Relaxed surfaces of SbAsGa2 (Pmn21)

Miller indices refer to the conventional cell with roughly a = 4.1 Å, b = 7.2 Å, c = 6.8 Å. A slab's termination, or an adsorbate's site, needn't be the most stable one. Unless it was free, the lattice is the bulk crystal's, which may come from another functional.

A (110) slab (6 As, 12 Ga and 6 Sb atoms), relaxed in r2SCAN+rVV10:
24
Lattice="6.8218 0 0 0 8.2897 0 0 0 22.7349" pbc="T T F"
Sb 3.526 1.625 6.783
As 3.466 5.593 7.048
Ga 1.127 1.676 7.666
Ga 1.234 5.582 7.81
Ga 4.01 7.706 8.174
Sb 6.687 7.766 8.293
Ga 4.195 3.65 8.385
As 6.759 3.629 8.477
As 3.377 3.579 10.74
Sb 3.341 7.807 10.721
Ga 0.89 3.543 10.797
Ga 0.71 7.879 10.833
Ga 4.301 1.644 11.938
Ga 4.121 5.598 11.902
As 6.788 1.608 11.995
Sb 6.752 5.67 12.014
As 3.349 1.558 14.258
Ga 0.784 1.537 14.35
Sb 3.277 5.711 14.442
Ga 0.599 5.771 14.561
Ga 4.645 7.895 14.925
Ga 4.538 3.511 15.069
As 0.055 7.884 15.687
Sb 0.115 3.562 15.952

A (100) slab (6 As, 12 Ga and 6 Sb atoms), relaxed in r2SCAN+rVV10:
24
Lattice="6.8218 0 0 0 7.1814 0 0 0 24.6322" pbc="T T F"
Sb 0.035 6.667 6.736
As 3.407 4.033 7.123
Ga 4.446 6.147 7.539
Ga 1.129 4.513 7.737
Ga 0.705 0.651 9.024
Sb 3.343 0.658 9.181
Ga 4.297 3.128 9.232
As 6.79 3.005 9.27
Sb 6.763 6.557 11.21
Ga 0.893 4.084 11.313
As 3.382 4.146 11.295
Ga 4.133 6.477 11.304
Ga 0.722 0.705 13.329
As 6.793 3.035 13.337
Ga 4.304 3.097 13.319
Sb 3.352 0.624 13.422
Ga 0.887 4.054 15.4
As 3.379 4.176 15.362
Sb 6.754 6.523 15.451
Ga 4.116 6.53 15.608
Ga 4.54 2.668 16.896
Ga 1.035 1.035 17.093
As 6.818 3.148 17.509
Sb 3.446 0.514 17.896

A (130) slab (10 As, 20 Ga and 10 Sb atoms), relaxed in r2SCAN+rVV10:
40
Lattice="6.8218 0 0 0 14.349 0 0 0 22.7884" pbc="T T F"
Sb 0.046 14.044 6.858
Sb 3.433 2.524 7.014
As 3.407 9.058 7.061
As 6.8 6.622 7.245
Ga 4.434 0.208 7.566
Ga 1.137 8.671 7.74
Ga 1.009 1.929 7.751
Ga 4.523 7.092 7.912
Ga 4.122 10.317 9.044
Sb 6.746 10.519 9.158
Sb 3.349 12.863 9.222
Ga 0.716 13.063 9.237
Ga 0.857 5.602 9.309
Ga 4.273 3.261 9.429
As 3.355 5.569 9.421
As 6.781 3.297 9.453
Sb 3.334 9.318 11.343
Ga 0.888 2.064 11.396
As 3.386 2.053 11.421
Ga 4.106 6.808 11.402
Sb 6.745 6.832 11.445
Ga 0.695 9.343 11.386
Ga 4.299 14.087 11.393
As 6.797 14.098 11.368
As 3.37 12.854 13.336
As 6.766 10.581 13.368
Ga 0.862 12.89 13.359
Ga 4.268 10.548 13.48
Ga 4.127 3.087 13.551
Sb 6.76 3.288 13.567
Sb 3.335 5.631 13.631
Ga 0.711 5.834 13.744
Ga 1.112 9.058 14.877
Ga 4.548 7.48 15.048
Ga 4.42 14.222 15.037
Ga 1.023 1.594 15.222
As 3.389 9.529 15.544
As 6.817 7.092 15.728
Sb 0.022 13.627 15.774
Sb 3.457 2.106 15.93

A (010) slab (4 As, 8 Ga and 4 Sb atoms), relaxed in r2SCAN+rVV10 with the first 8 atoms held:
16
Lattice="4.1409 0 0 0 6.8218 0 0 0 26.3143" pbc="T T F"
Ga 0 4.183 10.543
Sb 0 6.799 10.641
Sb 2.07 3.389 11.896
Ga 2.07 0.772 11.993
As 2.07 0.033 14.321
Ga 2.07 4.364 14.345
Ga 0 0.953 15.373
As 0 3.444 15.396
As 2.07 0.079 6.929
Ga 2.07 4.647 7.675
Ga 0 0.805 8.125
As 0 3.372 8.178
Ga 0 4.054 17.794
Sb 0 6.742 17.818
Ga 2.07 1.227 18.604
Sb 2.07 3.64 19.369

A (120) slab (8 As, 16 Ga and 8 Sb atoms), relaxed in r2SCAN+rVV10 with the first 12 atoms held:
32
Lattice="6.8218 0 0 0 10.9617 0 0 0 24.2692" pbc="T T F"
As 0.033 3.565 10.415
Ga 4.364 3.58 10.433
Sb 3.389 9.809 11.295
Ga 0.772 9.872 11.369
Ga 4.183 7.358 11.63
Sb 6.799 7.422 11.704
Ga 0.953 2.689 12.566
As 3.444 2.704 12.584
As 0.033 0.436 13.128
Ga 4.364 0.452 13.146
Sb 3.389 6.68 14.008
Ga 0.772 6.744 14.082
As 3.479 8.948 7.158
As 0.053 6.489 7.629
Ga 1.217 8.586 7.851
Ga 4.611 7.105 8.217
Sb 3.595 2.207 8.256
Ga 4.079 10.631 8.88
Sb 6.756 10.61 8.935
Ga 1.167 1.941 9.021
Ga 0.918 5.815 9.836
As 3.42 5.798 9.908
Ga 4.156 4.163 14.458
Sb 6.804 4.263 14.455
Ga 4.709 8.553 15.259
Ga 0.862 10.492 15.301
As 3.407 10.605 15.303
As 0.131 8.227 15.924
Ga 1.096 2.976 16.43
Ga 4.537 1.326 16.645
Sb 3.518 3.684 16.995
Sb 0.114 0.846 17.502

A (120) slab (16 As, 32 Ga and 16 Sb atoms), relaxed in r2SCAN+rVV10:
64
Lattice="6.8218 0 0 0 21.9235 0 0 0 25.5397" pbc="T T F"
Sb 3.456 19.485 6.808
Sb 0.039 16.71 7.249
Ga 1.049 19.062 7.673
Ga 4.433 17.351 7.876
As 3.461 1.117 8.3
As 3.398 11.93 8.364
As 6.797 9.548 8.946
Ga 1.225 0.853 9.006
Ga 4.205 20.8 9.008
Ga 1.131 11.648 9.104
As 6.751 20.716 9.057
Sb 3.508 5.313 9.399
Ga 4.523 10.14 9.527
Sb 3.348 16.026 9.845
Ga 0.714 16.173 9.753
Ga 3.999 2.772 10.027
Sb 6.678 2.815 10.083
Ga 4.12 13.496 10.108
Sb 6.744 13.686 10.225
Ga 1.114 5.097 10.3
Ga 0.857 8.931 11.162
Ga 0.889 19.85 11.206
As 3.377 19.878 11.171
As 3.362 8.879 11.268
Ga 4.289 6.581 11.586
As 6.789 17.596 11.635
As 6.803 6.683 11.742
Ga 4.297 17.643 11.744
Sb 3.344 2.03 12.456
Ga 0.706 2.087 12.513
Sb 3.328 12.913 12.555
Ga 0.693 12.983 12.657
Ga 4.104 21.466 12.883
Ga 4.117 10.439 13.026
Sb 6.739 21.537 12.985
Sb 6.755 10.496 13.084
As 3.392 5.843 13.798
Ga 0.886 16.807 13.796
As 3.378 16.854 13.905
Ga 0.878 5.945 13.953
As 6.773 3.647 14.272
Ga 4.3 14.6 14.333
Ga 4.268 3.595 14.377
As 6.788 14.572 14.369
Ga 4.525 7.429 15.239
Sb 3.333 20.763 15.314
Ga 0.709 20.954 15.431
Sb 3.267 9.711 15.456
Ga 0.588 9.754 15.513
Sb 6.759 18.424 15.694
Ga 4.125 18.276 15.786
Ga 1.112 2.386 16.012
Sb 0.097 7.213 16.14
Ga 4.542 0.878 16.436
Ga 4.636 11.673 16.533
Ga 0.794 13.649 16.531
As 3.34 13.734 16.483
As 3.386 2.978 16.594
As 6.809 0.596 17.176
As 0.05 11.409 17.239
Ga 1.022 17.098 17.663
Ga 4.46 15.388 17.866
Sb 3.449 17.739 18.291
Sb 0.045 14.965 18.732
